Relaxed structures: In0.5Ga0.5As/In0.125Ga0.875As on InP(001)

Each layer is strained to the substrate's lattice, and an alloy is one quasirandom cell.

A superlattice of the two layers (As48Ga32In16), relaxed in r2SCAN:
96
Lattice="8.3226 0 0 0 8.3226 0 0 0 34.1608" pbc="T T T"
Ga 0.004 4.206 0.685
Ga 4.156 4.194 0.737
Ga 4.158 8.277 0.717
In 8.322 8.286 0.745
As 2.069 4.195 2.048
As 6.248 4.243 2.08
As 6.124 8.231 2.194
As 2.196 8.303 2.162
In 2.123 2.126 3.641
In 6.206 2.114 3.633
Ga 6.198 6.198 3.591
In 2.111 6.208 3.691
As 8.186 6.24 5.03
As 0 2.073 5.145
As 4.289 6.134 5.15
As 4.167 2.193 5.266
Ga 4.208 4.202 6.666
In 8.279 4.195 6.652
In 4.202 8.289 6.66
In 8.27 8.28 6.658
As 2.184 4.269 8.058
As 6.138 4.164 8.183
As 2.073 8.212 8.169
As 6.237 0.006 8.294
In 2.11 2.112 9.568
Ga 6.2 2.117 9.591
Ga 2.116 6.205 9.562
Ga 6.209 6.213 9.579
As -0.001 6.136 10.875
As 8.211 2.191 10.979
As 4.163 6.246 10.981
As 4.263 2.071 11.085
Ga 4.191 4.191 12.367
Ga 8.274 4.199 12.381
Ga 4.203 8.286 12.414
In 8.281 8.292 12.376
As 2.087 4.152 13.651
As 2.172 0.019 13.772
As 6.213 4.268 13.795
As 6.152 8.212 13.916
In 2.112 6.204 15.249
In 2.124 2.13 15.305
In 6.2 2.118 15.315
Ga 6.19 6.197 15.331
As 8.249 6.143 16.687
As 0.003 2.191 16.82
As 4.213 6.221 16.819
As 4.16 2.091 16.95
Ga 0.003 4.212 18.203
Ga 4.159 4.198 18.249
In 0.009 8.285 18.187
Ga 4.157 8.278 18.228
As 2.073 4.188 19.619
As 6.253 4.264 19.567
As 6.158 8.221 19.628
As 2.165 8.304 19.682
Ga 2.095 2.096 21.008
In 6.234 2.096 21.025
Ga 2.095 6.232 21.039
Ga 6.23 6.229 21.039
As 0.003 6.244 22.397
As 4.161 6.229 22.417
As 0.1 2.078 22.455
As 4.067 2.089 22.473
Ga 0.023 4.172 23.785
Ga 4.145 4.17 23.787
Ga 0.022 8.311 23.788
Ga 4.144 8.31 23.793
As 6.247 0.003 25.14
As 2.096 4.172 25.15
As 6.233 4.157 25.12
As 2.08 8.312 25.17
Ga 2.096 2.093 26.507
Ga 6.232 2.092 26.501
Ga 2.095 6.23 26.501
Ga 6.231 6.229 26.495
As 0.003 2.166 27.834
As 0.015 6.158 27.812
As 4.164 2.071 27.896
As 4.148 6.25 27.874
Ga 4.149 4.173 29.23
Ga 0.024 4.175 29.254
In 0.026 8.312 29.287
Ga 4.145 8.308 29.278
As 2.107 4.154 30.65
As 6.231 4.245 30.556
As 6.147 8.229 30.682
As 2.183 0.013 30.776
Ga 6.206 6.197 32.046
Ga 2.13 2.121 32.111
In 6.214 2.115 32.069
Ga 2.119 6.208 32.058
As 8.321 6.162 33.356
As 0.086 2.168 33.483
As 4.164 6.214 33.468
As 4.096 2.093 33.595
